Relaxed structures: Sr2BeP2

In Sr2BeP2, every P atom was replaced by As or Sb. Each began in the structure of Sr2BeP2, and the atoms and the lattice relaxed within its symmetry.

Sr2BeP2 (Cmc21), relaxed in rMS-RPBEl (VASP):
{"group": "Cmc2_1", "cell": {"a": 4.019, "b": 17.155, "c": 7.407}, "sites": [["Be", "4a", 0, 0.3777, 0.5758], ["P", "4a", 0, 0.1543, 0.2027], ["P", "4a", 0, 0.4198, 0.3029], ["Sr", "4a", 0, 0.0256, 0.5021], ["Sr", "4a", 0, 0.2135, 0.8068]]}

Sr2BeP2 (Cmc21), relaxed in HSE06 (our DFT code):
{"group": "Cmc2_1", "cell": {"a": 3.981, "b": 16.955, "c": 7.308}, "sites": [["Be", "4a", 0, 0.378, 0.5768], ["P", "4a", 0, 0.1547, 0.2033], ["P", "4a", 0, 0.4203, 0.3026], ["Sr", "4a", 0, 0.026, 0.5022], ["Sr", "4a", 0, 0.2132, 0.8055]]}

Sr2BeP2 (Cmc21), relaxed in HSE12s (our DFT code):
{"group": "Cmc2_1", "cell": {"a": 3.979, "b": 16.956, "c": 7.305}, "sites": [["Be", "4a", 0, 0.378, 0.9233], ["P", "4a", 0, 0.1548, 0.2968], ["P", "4a", 0, 0.4204, 0.1973], ["Sr", "4a", 0, 0.026, 0.9977], ["Sr", "4a", 0, 0.2131, 0.6947]]}

Sr2BeAs2 (Cmc21), relaxed in PBEsol (our DFT code):
{"group": "Cmc2_1", "cell": {"a": 4.065, "b": 17.087, "c": 7.404}, "sites": [["As", "4a", 0, 0.1548, 0.292], ["As", "4a", 0, 0.4212, 0.2054], ["Be", "4a", 0, 0.3793, 0.9212], ["Sr", "4a", 0, 0.025, 0.999], ["Sr", "4a", 0, 0.2139, 0.6922]]}

Sr2BeAs2 (Cmc21), relaxed in rMS-RPBEl (VASP):
{"group": "Cmc2_1", "cell": {"a": 4.143, "b": 17.536, "c": 7.588}, "sites": [["As", "4a", 0, 0.1546, 0.2072], ["As", "4a", 0, 0.4202, 0.2973], ["Be", "4a", 0, 0.3774, 0.5753], ["Sr", "4a", 0, 0.0239, 0.5029], ["Sr", "4a", 0, 0.2134, 0.8077]]}

Sr2BeAs2 (Cmc21), relaxed in HSE06 (our DFT code):
{"group": "Cmc2_1", "cell": {"a": 4.106, "b": 17.348, "c": 7.482}, "sites": [["As", "4a", 0, 0.1551, 0.2921], ["As", "4a", 0, 0.4207, 0.2027], ["Be", "4a", 0, 0.3776, 0.9238], ["Sr", "4a", 0, 0.0242, 0.997], ["Sr", "4a", 0, 0.2128, 0.6941]]}

Sr2BeAs2 (Cmc21), relaxed in HSE12s (our DFT code):
{"group": "Cmc2_1", "cell": {"a": 4.104, "b": 17.353, "c": 7.482}, "sites": [["As", "4a", 0, 0.1552, 0.2923], ["As", "4a", 0, 0.4207, 0.2024], ["Be", "4a", 0, 0.3775, 0.9237], ["Sr", "4a", 0, 0.0243, 0.9969], ["Sr", "4a", 0, 0.2127, 0.6943]]}

Sr2BeSb2 (Cmc21), relaxed in PBEsol (our DFT code):
{"group": "Cmc2_1", "cell": {"a": 4.354, "b": 18.075, "c": 7.812}, "sites": [["Be", "4a", 0, 0.3765, 0.9239], ["Sb", "4a", 0, 0.1545, 0.2826], ["Sb", "4a", 0, 0.4207, 0.2158], ["Sr", "4a", 0, 0.019, 0.9957], ["Sr", "4a", 0, 0.2136, 0.6917]]}

Sr2BeSb2 (Cmc21), relaxed in rMS-RPBEl (VASP):
{"group": "Cmc2_1", "cell": {"a": 4.431, "b": 18.564, "c": 8.047}, "sites": [["Be", "4a", 0, 0.3749, 0.9273], ["Sb", "4a", 0, 0.1541, 0.2853], ["Sb", "4a", 0, 0.4202, 0.2123], ["Sr", "4a", 0, 0.0188, 0.9935], ["Sr", "4a", 0, 0.2134, 0.6913]]}

Sr2BeSb2 (Cmc21), relaxed in HSE06 (our DFT code):
{"group": "Cmc2_1", "cell": {"a": 4.396, "b": 18.381, "c": 7.905}, "sites": [["Be", "4a", 0, 0.3749, 0.5743], ["Sb", "4a", 0, 0.155, 0.2164], ["Sb", "4a", 0, 0.4206, 0.288], ["Sr", "4a", 0, 0.019, 0.5063], ["Sr", "4a", 0, 0.2122, 0.8052]]}

Sr2BeSb2 (Cmc21), relaxed in HSE12s (our DFT code):
{"group": "Cmc2_1", "cell": {"a": 4.396, "b": 18.391, "c": 7.913}, "sites": [["Be", "4a", 0, 0.3749, 0.5743], ["Sb", "4a", 0, 0.1551, 0.2161], ["Sb", "4a", 0, 0.4207, 0.2882], ["Sr", "4a", 0, 0.0192, 0.5064], ["Sr", "4a", 0, 0.2122, 0.8053]]}

Sr2BeAs2 (Cmc21), held on the lattice of Sr2BeP2, relaxed in r2SCAN (our DFT code):
{"group": "Cmc2_1", "cell": {"a": 3.989, "b": 17.039, "c": 7.296}, "sites": [["As", "4a", 0, 0.1556, 0.2109], ["As", "4a", 0, 0.4212, 0.295], ["Be", "4a", 0, 0.3793, 0.5808], ["Sr", "4a", 0, 0.0258, 0.5002], ["Sr", "4a", 0, 0.2132, 0.8034]]}

Sr2BeAs2 (Cmc21), held on the lattice of Sr2BeP2, relaxed in PBEsol (our DFT code):
{"group": "Cmc2_1", "cell": {"a": 3.941, "b": 16.721, "c": 7.239}, "sites": [["As", "4a", 0, 0.1553, 0.2905], ["As", "4a", 0, 0.4221, 0.2078], ["Be", "4a", 0, 0.3822, 0.9165], ["Sr", "4a", 0, 0.0268, 0.0019], ["Sr", "4a", 0, 0.2143, 0.6929]]}

Sr2BeAs2 (Cmc21), held on the lattice of Sr2BeP2, relaxed in rMS-RPBEl (VASP):
{"group": "Cmc2_1", "cell": {"a": 4.019, "b": 17.156, "c": 7.407}, "sites": [["As", "4a", 0, 0.1549, 0.2906], ["As", "4a", 0, 0.4209, 0.2056], ["Be", "4a", 0, 0.3796, 0.9204], ["Sr", "4a", 0, 0.0256, 0.9998], ["Sr", "4a", 0, 0.2141, 0.6932]]}

Sr2BeAs2 (Cmc21), held on the lattice of Sr2BeP2, relaxed in HSE06 (our DFT code):
{"group": "Cmc2_1", "cell": {"a": 3.981, "b": 16.955, "c": 7.308}, "sites": [["As", "4a", 0, 0.1554, 0.2901], ["As", "4a", 0, 0.4215, 0.2054], ["Be", "4a", 0, 0.3799, 0.9196], ["Sr", "4a", 0, 0.0259, 0.9996], ["Sr", "4a", 0, 0.2134, 0.6951]]}

Sr2BeAs2 (Cmc21), held on the lattice of Sr2BeP2, relaxed in HSE12s (our DFT code):
{"group": "Cmc2_1", "cell": {"a": 3.979, "b": 16.956, "c": 7.305}, "sites": [["As", "4a", 0, 0.1554, 0.2098], ["As", "4a", 0, 0.4215, 0.2948], ["Be", "4a", 0, 0.3798, 0.5805], ["Sr", "4a", 0, 0.026, 0.5005], ["Sr", "4a", 0, 0.2133, 0.8048]]}
